Relaxed structures from a DFT study of these cases, among others:
- the reaction Al(acac)2* + F* + Hacac(g) → Al(acac)3* + HF(g) at a top Al atom (originally bonded to 5 F) on α-AlF3(01-12) at its fivefold site
- a top Al atom (originally bonded to 5 F) carrying 3 acac (the surface has 3 F fewer) on α-AlF3(01-12) at its fivefold site
- the vacancy left by removing a top Al atom (originally bonded to 5 F) and 3 F on α-AlF3(01-12) at its fivefold site
- the reaction Al* + 3 F* + 3 Hacac(g) → Al vacancy + Al(acac)3(g) + 3 HF(g) at a top Al atom (originally bonded to 5 F) on α-AlF3(01-12) at its fivefold site
- the reaction Al* + 3 F* → Al vacancy + AlF3(g) at a top Al atom (originally bonded to 5 F) on α-AlF3(01-12) at its fivefold site
- the reaction Al(acac)3* → Al vacancy + Al(acac)3(g) at a top Al atom (originally bonded to 5 F) on α-AlF3(01-12) at its fivefold site
- a top Al atom (originally bonded to 5 F) carrying 2 acac (the surface has 2 F fewer) on α-AlF3(01-12) at its fivefold site
- the reaction Al* + 3 F* + 3 Sn(acac)2(g) → Al vacancy + Al(acac)3(g) + 3 SnF(acac)(g) at a top Al atom (originally bonded to 5 F) on α-AlF3(01-12) at its fivefold site

They can include metastable forms and reference structures, such as a clean host or a free molecule. Learned potentials proposed many of the starting structures, and made any amorphous part.

A slab (Al48C15F141H21O6), relaxed in r2SCAN+rVV10 with the first 56 atoms held:
231
Lattice="13.872 0 0 0.5614 13.8607 0 0 0 30" pbc="T T F"
F 6.68 0.451 6
F 13.616 0.451 6.001
F 3.353 3.916 6
F 10.285 3.914 6.001
F 6.958 7.379 6.001
F 13.898 7.383 6
F 3.633 10.847 6
F 10.57 10.849 6
F 1.965 0.369 7.363
F 8.901 0.369 7.363
F 3.991 1.794 7.396
F 10.927 1.794 7.397
F 5.574 3.834 7.363
F 12.509 3.834 7.362
F 0.663 5.26 7.395
F 7.6 5.259 7.396
F 2.246 7.3 7.363
F 9.181 7.299 7.362
F 4.272 8.725 7.396
F 11.207 8.725 7.395
F 5.854 10.765 7.363
F 12.791 10.765 7.363
F 0.944 12.19 7.396
F 7.88 12.19 7.396
Al 0.153 0.141 7.579
Al 7.089 0.141 7.579
Al 3.762 3.606 7.579
Al 10.697 3.606 7.58
Al 0.434 7.072 7.579
Al 7.37 7.071 7.579
Al 4.042 10.536 7.579
Al 10.978 10.537 7.579
Al 3.605 0.18 7.966
Al 10.541 0.18 7.967
Al 0.277 3.646 7.966
Al 7.214 3.645 7.967
Al 3.886 7.111 7.966
Al 10.822 7.111 7.965
Al 0.559 10.576 7.966
Al 7.494 10.576 7.966
F 6.93 1.913 8.076
F 13.866 1.913 8.076
F 2.002 3.298 8.083
F 8.938 3.297 8.086
F 3.603 5.378 8.076
F 10.539 5.378 8.075
F 5.611 6.763 8.085
F 12.546 6.763 8.082
F 7.211 8.843 8.075
F 14.147 8.843 8.077
F 2.283 10.227 8.084
F 9.219 10.228 8.083
F 3.883 12.308 8.076
F 10.819 12.308 8.077
F 5.891 13.693 8.084
F 12.827 13.693 8.084
F 11.072 3.365 9.433
F 0.819 6.795 9.416
F 7.755 6.795 9.41
F 4.429 10.254 9.409
F 1.102 13.732 9.412
F 4.093 3.37 9.493
F 11.352 10.296 9.459
F 8.012 13.749 9.467
F 3.31 0.609 9.614
F 10.216 0.573 9.61
F 6.842 4.061 9.601
F 13.873 4.087 9.613
F 3.564 7.507 9.62
F 10.492 7.58 9.597
F 7.201 10.997 9.618
F 14.115 11.007 9.611
F 9.03 4.096 10.75
F 12.4 0.6 10.841
F 11.242 5.522 10.793
F 4.562 12.398 10.845
F 5.471 0.592 10.949
F 0.671 2.022 10.91
F 7.603 2.004 10.93
F 5.734 7.518 10.851
F 12.68 7.546 10.864
F 0.964 8.943 10.866
F 7.891 8.941 10.865
F 2.417 10.993 10.853
F 9.367 10.984 10.94
F 2.11 4.054 11.036
F 4.256 5.466 10.978
F 11.513 12.419 10.993
Al 0.27 0.274 11.117
Al 0.554 7.207 11.116
Al 7.489 7.201 11.112
Al 4.172 10.666 11.116
Al 7.223 0.266 11.235
Al 10.771 3.796 11.207
Al 11.116 10.669 11.206
Al 3.751 0.264 11.339
Al 10.676 0.326 11.332
Al 3.884 3.724 11.272
Al 7.372 3.749 11.297
Al 0.372 3.751 11.342
Al 10.956 7.195 11.3
Al 0.709 10.673 11.328
Al 4.024 7.206 11.352
Al 7.642 10.668 11.352
F 3.49 2.009 11.643
F 10.387 2.064 11.554
F 12.527 3.421 11.586
F 7.101 5.512 11.605
F 14.023 5.519 11.626
F 2.261 6.896 11.625
F 9.208 6.889 11.6
F 10.733 8.944 11.64
F 3.77 8.973 11.593
F 5.882 10.334 11.602
F 12.847 10.326 11.616
F 7.383 12.411 11.632
F 14.327 12.433 11.616
F 2.544 13.802 11.584
F 9.515 13.795 11.636
F 5.631 3.414 11.651
F 10.466 4.295 12.808
F 7.164 7.688 12.843
F 3.853 11.127 12.85
F 13.818 0.725 12.857
F 14.102 7.665 12.858
F 6.992 0.64 12.995
F 7.899 3.514 13.006
F 3.601 4.106 13.036
F 1.129 10.386 13.048
F 10.861 11.017 12.972
F 4.666 13.777 13.042
F 11.121 0.224 13.058
F 11.37 6.921 13.063
F 4.435 6.993 13.065
F 8.014 10.373 13.074
F 0.613 3.499 13.153
F 5.794 4.346 14.195
F 2.104 0.641 14.309
F 4.269 2.089 14.322
F 9.373 7.611 14.32
F 13.012 11.114 14.349
F 7.926 5.652 14.409
F 2.389 7.61 14.405
F 4.586 9.078 14.41
F 6.013 11.049 14.413
F 8.183 12.525 14.433
Al 0.382 0.385 14.48
F 9.083 0.827 14.514
F 0.969 5.58 14.464
Al 0.67 7.326 14.481
Al 7.602 7.377 14.47
Al 4.276 10.808 14.489
F 1.268 12.519 14.479
H 11.587 4.659 14.624
F 11.572 9.117 14.568
Al 7.395 3.881 14.662
Al 11.264 10.881 14.704
Al 3.867 0.4 14.828
Al 7.328 0.419 14.789
Al 10.817 0.462 14.84
Al 4.143 3.843 14.799
Al 11.133 7.45 14.753
F 6.956 2.184 14.901
O 11.205 2.225 14.878
Al 0.752 3.787 14.898
Al 4.175 7.331 14.89
Al 0.856 10.752 14.855
Al 7.791 10.822 14.885
F 10.95 12.608 14.865
F 12.885 6.969 15.031
F 5.596 0.037 15.077
F 12.625 0.056 15.06
F 0.279 2.022 15.143
F 3.787 5.604 15.055
F 5.995 7.026 15.099
F 0.474 8.96 15.096
F 7.501 8.985 15.125
F 2.647 10.428 15.063
F 9.571 10.487 15.106
F 4.08 12.43 15.116
F 2.399 3.511 15.238
H 10.075 4.85 15.54
C 11.104 4.483 15.583
C 11.013 3.032 15.844
F 8.182 3.938 16.13
F 13.755 4.211 16.242
F 4.777 3.613 16.342
F 10.737 7.211 16.348
F 3.441 0.737 16.426
H 11.597 4.988 16.406
F 3.899 7.776 16.48
F 11.7 11.013 16.481
F 0.626 11.06 16.489
F 7.436 11.094 16.505
O 7.707 0.244 16.564
O 10.675 0.275 16.755
C 10.704 2.612 17.152
H 5.237 1.314 17.349
H 2.05 12.918 17.306
C 10.587 1.313 17.568
H 6.605 2.368 17.587
C 7.091 0.308 17.679
Al 11.539 12.307 17.673
O 9.791 12.223 17.833
O 13.199 13.058 17.784
H 0.875 0.601 17.906
C 6.156 1.434 17.93
H 10.566 3.387 17.89
C 1.615 13.42 18.175
C 14.209 12.738 18.508
C 8.768 12.158 18.61
C 7.833 13.181 18.666
H 8.379 10.121 18.769
C 10.335 1.023 19.007
H 5.887 1.508 18.982
H 2.345 13.367 18.98
H 9.351 0.561 19.13
O 11.831 11.372 19.208
H 11.089 0.339 19.409
C 8.624 10.939 19.453
C 14.122 11.81 19.547
H 7.111 13.162 19.471
H 10.37 1.935 19.597
C 12.936 11.154 19.837
H 9.569 10.691 19.937
H 1.137 11.575 20.117
H 7.823 11.034 20.182
H 12.586 9.17 20.463
C 12.856 10.127 20.915
H 13.793 10.02 21.455
H 12.054 10.386 21.61

A slab (Al48C15F141H21O6), relaxed in r2SCAN+rVV10 with the first 56 atoms held:
231
Lattice="13.872 0 0 0.5614 13.8607 0 0 0 30" pbc="T T F"
F 6.68 0.451 6
F 13.616 0.451 6.001
F 3.353 3.916 6
F 10.285 3.914 6.001
F 6.958 7.379 6.001
F 13.898 7.383 6
F 3.633 10.847 6
F 10.57 10.849 6
F 1.965 0.369 7.363
F 8.901 0.369 7.363
F 3.991 1.794 7.396
F 10.927 1.794 7.397
F 5.574 3.834 7.363
F 12.509 3.834 7.362
F 0.663 5.26 7.395
F 7.6 5.259 7.396
F 2.246 7.3 7.363
F 9.181 7.299 7.362
F 4.272 8.725 7.396
F 11.207 8.725 7.395
F 5.854 10.765 7.363
F 12.791 10.765 7.363
F 0.944 12.19 7.396
F 7.88 12.19 7.396
Al 0.153 0.141 7.579
Al 7.089 0.141 7.579
Al 3.762 3.606 7.579
Al 10.697 3.606 7.58
Al 0.434 7.072 7.579
Al 7.37 7.071 7.579
Al 4.042 10.536 7.579
Al 10.978 10.537 7.579
Al 3.605 0.18 7.966
Al 10.541 0.18 7.967
Al 0.277 3.646 7.966
Al 7.214 3.645 7.967
Al 3.886 7.111 7.966
Al 10.822 7.111 7.965
Al 0.559 10.576 7.966
Al 7.494 10.576 7.966
F 6.93 1.913 8.076
F 13.866 1.913 8.076
F 2.002 3.298 8.083
F 8.938 3.297 8.086
F 3.603 5.378 8.076
F 10.539 5.378 8.075
F 5.611 6.763 8.085
F 12.546 6.763 8.082
F 7.211 8.843 8.075
F 14.147 8.843 8.077
F 2.283 10.227 8.084
F 9.219 10.228 8.083
F 3.883 12.308 8.076
F 10.819 12.308 8.077
F 5.891 13.693 8.084
F 12.827 13.693 8.084
F 0.823 6.798 9.408
F 7.75 6.804 9.409
F 4.421 10.259 9.417
F 11.365 10.27 9.421
F 8.026 13.74 9.444
F 4.108 3.365 9.455
F 11.065 3.358 9.459
F 1.071 13.761 9.471
F 3.301 0.606 9.612
F 10.252 0.593 9.618
F 6.901 4.051 9.616
F 13.871 4.062 9.619
F 3.558 7.52 9.617
F 10.468 7.602 9.58
F 7.173 10.98 9.616
F 14.106 10.999 9.615
F 9.058 4.085 10.834
F 11.237 5.519 10.769
F 12.671 7.555 10.822
F 5.473 0.584 10.907
F 7.628 1.997 10.948
F 5.726 7.531 10.852
F 0.945 8.946 10.864
F 7.874 8.933 10.89
F 2.404 10.99 10.874
F 9.347 10.959 10.88
F 4.571 12.397 10.853
F 11.503 12.406 10.943
F 12.411 0.599 10.956
F 0.692 2.014 10.992
F 2.125 4.071 10.952
F 4.266 5.479 10.957
Al 0.545 7.209 11.104
Al 7.475 7.188 11.115
Al 4.159 10.676 11.124
Al 11.1 10.664 11.122
Al 0.285 0.273 11.24
Al 7.225 0.26 11.19
Al 3.886 3.729 11.213
Al 10.946 7.19 11.248
Al 3.752 0.272 11.332
Al 10.681 0.319 11.346
Al 10.802 3.793 11.26
Al 4.015 7.215 11.345
Al 0.693 10.672 11.341
Al 7.622 10.658 11.343
Al 7.388 3.74 11.356
Al 0.404 3.753 11.355
F 3.487 2.02 11.62
F 10.415 2.05 11.627
F 5.62 3.375 11.575
F 12.562 3.419 11.609
F 7.094 5.511 11.593
F 14.024 5.53 11.605
F 2.253 6.907 11.621
F 9.203 6.892 11.583
F 3.761 8.985 11.6
F 10.73 8.95 11.621
F 5.868 10.339 11.627
F 12.809 10.336 11.621
F 7.39 12.398 11.607
F 14.315 12.411 11.644
F 2.572 13.773 11.605
F 9.515 13.773 11.603
F 14.068 7.678 12.849
F 6.969 0.597 12.933
F 10.581 4.317 12.87
F 7.134 7.651 12.86
F 10.751 11.052 12.885
F 3.832 11.159 12.867
F 0.042 0.662 13.01
F 3.551 4.138 12.97
F 11.39 6.912 12.98
F 4.689 13.823 13.037
F 11.071 0.098 13.091
F 0.754 3.584 13.139
F 7.89 3.565 13.072
F 4.415 7.019 13.065
F 1.068 10.33 13.07
F 8.001 10.369 13.084
F 5.81 4.461 13.787
F 9.325 7.644 14.202
F 4.37 2.165 14.304
F 2.168 0.677 14.385
F 9.091 0.731 14.373
F 1.002 5.622 14.449
F 2.371 7.634 14.366
F 4.513 9.135 14.417
F 12.891 10.959 14.406
F 1.152 12.463 14.358
F 8.214 12.493 14.411
Al 0.645 7.341 14.469
Al 7.564 7.385 14.495
Al 11.161 10.796 14.516
Al 4.223 10.866 14.513
F 5.986 11.049 14.473
Al 4.291 3.936 14.621
Al 11.063 7.293 14.646
Al 7.326 0.403 14.686
F 7.811 5.683 14.691
F 11.436 9.028 14.699
Al 0.43 0.367 14.773
Al 3.91 0.461 14.821
F 6.92 2.116 14.809
Al 7.219 3.874 14.782
Al 10.773 0.385 14.86
Al 0.888 3.82 14.916
Al 4.132 7.388 14.878
Al 0.814 10.776 14.874
Al 7.755 10.819 14.887
F 12.843 6.967 15.007
F 6.185 13.831 15.002
F 12.527 0.11 15.061
F 0.269 2.161 15.057
F 3.873 5.621 15.069
F 5.93 7.15 15.121
F 0.469 8.95 15.143
F 2.603 10.493 15.128
F 11.033 12.442 15.078
F 11.048 2.169 15.223
F 7.514 9.003 15.166
F 9.567 10.472 15.152
F 4.079 12.483 15.153
F 2.582 3.571 15.259
F 5.561 3.856 15.929
F 8.42 3.693 15.952
F 10.537 6.607 16.051
F 14.044 4.312 16.338
F 3.719 0.889 16.446
O 0.77 0.004 16.502
O 7.731 0.309 16.463
F 3.797 7.795 16.472
F 14.315 11.093 16.488
F 7.506 11.166 16.519
O 10.444 0.476 16.705
Al 10.982 2.316 17.009
O 11.374 4.071 17.202
H 12.691 12.429 17.39
O 12.583 1.725 17.543
H 12.531 6.208 17.637
H 3.575 12.984 17.636
C 10.804 13.394 17.638
C 8.33 13.587 17.565
C 1.146 0.097 17.701
H 5.698 0.12 17.891
H 2.192 11.934 17.962
C 10.919 4.888 18.068
C 9.559 13.066 18.08
O 9.615 2.38 18.172
C 12.03 12.765 18.195
C 2.642 12.903 18.193
C 11.75 6.088 18.382
H 11.136 6.985 18.443
H 6.833 12.372 18.396
C 7.078 13.436 18.36
C 13.473 1.922 18.451
H 7.047 3.027 18.491
C 0.715 1.109 18.585
C 9.088 3.427 18.721
C 9.728 4.653 18.77
H 11.786 11.926 18.843
H 12.61 13.498 18.76
H 13.469 3.967 18.894
H 9.489 12.373 18.908
C 7.743 3.211 19.316
H 2.838 12.984 19.26
C 13.258 3.035 19.426
H 9.3 5.45 19.361
H 12.209 5.936 19.364
H 7.235 13.775 19.386
H 1.295 1.226 19.49
H 12.22 3.071 19.767
H 7.75 2.319 19.945
H 7.396 4.071 19.885
H 13.925 2.96 20.282
